Relaxed structures: R-3m NaRhO2(10-14) on Fm-3m NaCl(100)

4 cells of NaRhO2(10-14) on 5 of NaCl(100), with [04-4-1] along [01-3]; the film is strained by +0.1% and −0.2% in the plane and +0.3% along its normal. The learned potential PET-MAD placed the film on the substrate, for up to three pairs of terminations. DFT then relaxed up to 6 Å on each side of the interface, with the rest of the substrate held and the rest of the film rigid, and the same atoms of each slab alone.

The interface (35 Cl, 71 Na, 72 O and 36 Rh atoms), relaxed in r2SCAN+rVV10:
214
Lattice="3.9255 7.8509 0 -7.8509 3.9255 0 0 0 50.4" pbc="T T F"
Cl -1.96 1.96 6.645
Cl -5.885 5.886 6.645
Cl -1.96 5.886 6.645
Cl 1.966 5.886 6.645
Cl -1.96 9.811 6.645
Na -7.848 3.925 6.751
Na -3.922 3.925 6.751
Na 0.003 3.924 6.751
Na -3.922 7.85 6.751
Na 0.003 7.85 6.751
Na -1.952 1.968 9.458
Cl -7.848 3.925 9.49
Cl -3.923 3.925 9.49
Cl 0.002 3.925 9.49
Na -5.877 5.893 9.458
Na -1.952 5.893 9.458
Na 1.974 5.893 9.458
Cl -3.923 7.85 9.49
Cl 0.003 7.85 9.49
Na -1.952 9.819 9.458
Na 0 0 12.257
Cl -1.963 1.963 12.257
Na -3.926 3.925 12.257
Na 0 3.925 12.257
Cl -5.888 5.888 12.257
Cl -1.963 5.888 12.257
Cl 1.963 5.888 12.257
Na -3.925 7.851 12.257
Na 0 7.851 12.257
Cl -1.963 9.814 12.257
Cl 0 0 15.032
Na -1.963 1.963 15.032
Cl -3.926 3.925 15.032
Cl 0 3.925 15.032
Na -5.888 5.888 15.032
Na -1.963 5.888 15.032
Na 1.963 5.888 15.032
Cl -3.925 7.851 15.032
Cl 0 7.851 15.032
Na -1.963 9.814 15.032
Na 0 0 17.808
Cl -1.963 1.963 17.808
Na -3.926 3.925 17.808
Na 0 3.925 17.808
Cl -5.888 5.888 17.808
Cl -1.963 5.888 17.808
Cl 1.963 5.888 17.808
Na -3.925 7.851 17.808
Na 0 7.851 17.808
Cl -1.963 9.814 17.808
Na -1.955 9.827 20.545
Cl -0.001 0.017 20.615
Na -1.953 1.961 20.6
Cl -3.911 3.912 20.601
Na -5.89 5.891 20.592
Na -1.979 5.858 20.597
Na 1.975 5.894 20.611
Cl -3.914 7.847 20.551
Cl -0.001 7.825 20.592
Cl -0.009 3.939 20.66
Na -3.967 7.894 23.247
Cl -1.878 9.754 23.24
Cl -5.853 5.96 23.341
Na -0.03 7.775 23.323
Na -3.93 3.815 23.441
Cl 2.001 6 23.411
Cl -1.954 1.931 23.51
Na -0.118 3.931 23.541
Na -7.737 4.07 23.458
Cl -2.131 5.744 23.505
O 0.052 1.004 25.909
O -0.797 4.004 25.874
Rh -1.671 2.116 25.978
Na 1.361 3.037 26.012
Rh -2.521 5.164 26.022
O -3.423 3.25 26.136
Na -5.611 4.132 26.062
Na 0.348 6.03 26.061
Rh 3.213 6.993 26.145
O -1.774 7.064 26.102
Na -0.714 9.098 26.066
O -2.876 9.956 26.148
Rh -3.508 8.071 26.222
O 1.409 8.077 26.213
O 2.473 5.075 26.33
O -4.322 6.146 26.265
O -1.779 2.1 28.021
O -2.74 5.018 28.042
O 3.096 7.003 28.132
Na 0.359 1.175 28.24
Rh -3.557 3.143 28.22
Na -0.59 4.101 28.207
O -3.773 7.958 28.181
Rh 2.324 5.082 28.337
Rh -4.521 6.065 28.291
Na -1.56 7.058 28.33
Rh 1.328 8.048 28.267
O -5.324 4.184 28.421
O 0.564 6.137 28.45
O -0.425 9.099 28.425
Na -2.566 10.022 28.359
O 1.555 3.181 28.45
O -3.73 3.071 30.314
O 2.137 5.032 30.407
O -4.724 6.003 30.371
O 1.168 7.986 30.353
Na -1.595 2.153 30.457
Rh 1.348 3.124 30.501
Rh -5.516 4.109 30.483
Na -2.574 5.085 30.471
Rh 0.366 6.078 30.5
Na 3.298 7.06 30.505
Na -3.569 8.03 30.525
Rh -0.609 9.026 30.483
O 0.55 1.22 30.625
O -0.433 4.173 30.627
O -1.417 7.125 30.634
O -2.398 10.059 30.634
O 1.165 3.066 32.55
O -5.704 4.047 32.55
O 0.184 6.01 32.55
O -0.798 8.954 32.55
Rh 0.361 1.166 32.69
Na -3.565 3.128 32.689
Rh -0.621 4.11 32.69
Na 2.323 5.091 32.689
Na -4.547 6.073 32.689
Rh -1.602 7.054 32.69
Na 1.342 8.035 32.689
Rh -2.583 9.998 32.69
O -1.427 2.211 32.828
O -2.409 5.154 32.828
O 3.48 7.117 32.828
O -3.39 8.099 32.828
O 0.173 1.1 34.751
O -0.808 4.044 34.751
O -1.79 6.988 34.751
O -2.771 9.932 34.751
Rh -1.613 2.144 34.891
Na 1.331 3.125 34.89
Na -5.539 4.106 34.89
Rh -2.594 5.088 34.891
Na 0.349 6.069 34.89
Rh 3.294 7.051 34.891
Rh -3.575 8.032 34.891
Na -0.632 9.013 34.89
O -3.401 3.188 35.029
O 2.488 5.151 35.029
O -4.382 6.132 35.029
O 1.506 8.095 35.029
O -1.801 2.077 36.952
O -2.782 5.021 36.952
O 3.106 6.984 36.952
O -3.763 7.965 36.952
Na 0.339 1.159 37.091
Rh -3.586 3.122 37.092
Na -0.643 4.103 37.091
Rh 2.302 5.085 37.092
Rh -4.568 6.066 37.092
Na -1.624 7.047 37.091
Rh 1.321 8.029 37.092
Na -2.606 9.991 37.091
O 1.495 3.185 37.231
O -5.374 4.166 37.231
O 0.514 6.129 37.231
O -0.467 9.073 37.231
O -3.774 3.055 39.154
O 2.114 5.018 39.154
O -4.756 5.999 39.154
O 1.133 7.962 39.154
Na -1.637 2.131 39.266
Rh 1.305 3.114 39.28
Rh -5.564 4.095 39.28
Na -2.618 5.075 39.266
Rh 0.324 6.058 39.28
Na 3.27 7.038 39.266
Na -3.6 8.019 39.266
Rh -0.657 9.002 39.28
O 0.5 1.209 39.388
O -0.481 4.153 39.388
O -1.463 7.097 39.388
O -2.444 10.041 39.388
O 1.096 3.042 41.341
O -5.773 4.023 41.341
O 0.115 5.986 41.341
O -0.866 8.93 41.341
Rh 0.308 1.144 41.465
Na -3.65 3.094 41.468
Rh -0.673 4.088 41.465
Na 2.239 5.057 41.468
Na -4.631 6.038 41.468
Rh -1.654 7.032 41.465
Na 1.257 8.001 41.468
Rh -2.636 9.976 41.465
O -1.472 2.184 41.625
O -2.453 5.128 41.625
O 3.435 7.09 41.625
O -3.434 8.072 41.625
O 0.122 1.081 43.521
O -0.859 4.025 43.521
O -1.841 6.969 43.521
O -2.822 9.913 43.521
Rh -1.687 2.115 43.611
Rh -2.668 5.059 43.611
Rh 3.22 7.021 43.611
Rh -3.65 8.003 43.611
O -3.411 3.175 43.739
O 2.478 5.138 43.739
O -4.392 6.119 43.739
O 1.496 8.082 43.739
Na 1.295 3.107 43.772
Na -5.575 4.088 43.772
Na 0.313 6.051 43.772
Na -0.668 8.995 43.772

The strained slab of R-3m NaRhO2(10-14) alone (36 Na, 72 O and 36 Rh atoms), relaxed in r2SCAN+rVV10:
144
Lattice="3.9255 7.8509 0 -7.8509 3.9255 0 0 0 32" pbc="T T F"
O 0.168 1.098 7.112
Na 1.359 3.131 7.083
O -0.813 4.042 7.112
Na -5.51 4.112 7.08
Na 0.378 6.075 7.081
O -1.794 6.986 7.112
Na -0.603 9.019 7.082
O -2.776 9.931 7.112
Rh -1.54 2.164 7.258
Rh -2.521 5.109 7.258
Rh 3.367 7.071 7.258
Rh -3.503 8.053 7.258
O -3.357 3.194 7.372
O 2.531 5.157 7.372
O -4.339 6.138 7.372
O 1.55 8.101 7.372
O -1.778 2.085 9.235
O -2.76 5.029 9.235
O 3.129 6.992 9.235
O -3.741 7.973 9.235
Na 0.417 1.181 9.395
Rh -3.542 3.132 9.407
Na -0.565 4.125 9.395
Rh 2.346 5.095 9.407
Rh -4.524 6.076 9.407
Na -1.546 7.068 9.395
Rh 1.364 8.039 9.407
Na -2.527 10.013 9.395
O 1.565 3.199 9.55
O -5.304 4.181 9.55
O 0.584 6.143 9.55
O -0.397 9.087 9.55
O -3.74 3.066 11.486
O 2.149 5.028 11.486
O -4.721 6.01 11.486
O 1.167 7.973 11.486
Na -1.596 2.145 11.611
Rh 1.353 3.128 11.609
Rh -5.516 4.109 11.609
Na -2.577 5.089 11.611
Rh 0.372 6.072 11.609
Na 3.312 7.051 11.611
Na -3.558 8.033 11.611
Rh -0.609 9.016 11.609
O 0.549 1.224 11.742
O -0.432 4.168 11.742
O -1.413 7.112 11.742
O -2.395 10.057 11.742
O 1.165 3.061 13.665
O -5.705 4.043 13.665
O 0.183 6.005 13.665
O -0.798 8.95 13.665
Rh 0.361 1.162 13.805
Na -3.566 3.124 13.804
Rh -0.621 4.106 13.805
Na 2.323 5.087 13.804
Na -4.547 6.068 13.804
Rh -1.602 7.05 13.805
Na 1.341 8.031 13.804
Rh -2.583 9.994 13.805
O -1.427 2.206 13.943
O -2.409 5.15 13.943
O 3.479 7.113 13.943
O -3.39 8.094 13.943
O 0.173 1.095 15.866
O -0.809 4.039 15.866
O -1.79 6.983 15.866
O -2.771 9.927 15.866
Rh -1.613 2.139 16.006
Na 1.33 3.12 16.005
Na -5.539 4.102 16.005
Rh -2.594 5.084 16.006
Na 0.349 6.064 16.005
Rh 3.294 7.046 16.006
Rh -3.576 8.028 16.006
Na -0.632 9.009 16.005
O -3.401 3.184 16.144
O 2.487 5.146 16.144
O -4.382 6.128 16.144
O 1.506 8.09 16.144
O -1.801 2.073 18.067
O -2.782 5.017 18.067
O 3.106 6.98 18.067
O -3.764 7.961 18.067
Na 0.338 1.154 18.206
Rh -3.587 3.117 18.207
Na -0.643 4.098 18.206
Rh 2.302 5.08 18.207
Rh -4.568 6.061 18.207
Na -1.624 7.042 18.206
Rh 1.32 8.024 18.207
Na -2.606 9.986 18.206
O 1.495 3.18 18.346
O -5.375 4.162 18.346
O 0.514 6.124 18.346
O -0.468 9.068 18.346
O -3.774 3.051 20.269
O 2.114 5.013 20.269
O -4.756 5.995 20.269
O 1.132 7.957 20.269
Na -1.637 2.126 20.381
Rh 1.305 3.109 20.395
Rh -5.564 4.091 20.395
Na -2.619 5.07 20.381
Rh 0.324 6.054 20.395
Na 3.27 7.033 20.381
Na -3.6 8.014 20.381
Rh -0.658 8.998 20.395
O 0.5 1.204 20.503
O -0.481 4.148 20.503
O -1.463 7.092 20.503
O -2.444 10.036 20.503
O 1.096 3.037 22.456
O -5.774 4.019 22.456
O 0.115 5.981 22.456
O -0.867 8.925 22.456
Rh 0.308 1.139 22.58
Na -3.65 3.089 22.583
Rh -0.673 4.083 22.58
Na 2.238 5.052 22.583
Na -4.631 6.034 22.583
Rh -1.655 7.027 22.58
Na 1.257 7.996 22.583
Rh -2.636 9.971 22.58
O -1.472 2.179 22.74
O -2.453 5.123 22.74
O 3.435 7.086 22.74
O -3.435 8.067 22.74
O 0.122 1.076 24.636
O -0.86 4.02 24.636
O -1.841 6.964 24.636
O -2.822 9.908 24.636
Rh -1.687 2.11 24.726
Rh -2.669 5.054 24.726
Rh 3.22 7.017 24.726
Rh -3.65 7.998 24.726
Na 1.295 3.102 24.887
O -3.411 3.171 24.854
Na -5.575 4.084 24.887
O 2.477 5.133 24.854
Na 0.313 6.046 24.887
O -4.392 6.115 24.854
O 1.496 8.077 24.854
Na -0.668 8.991 24.887
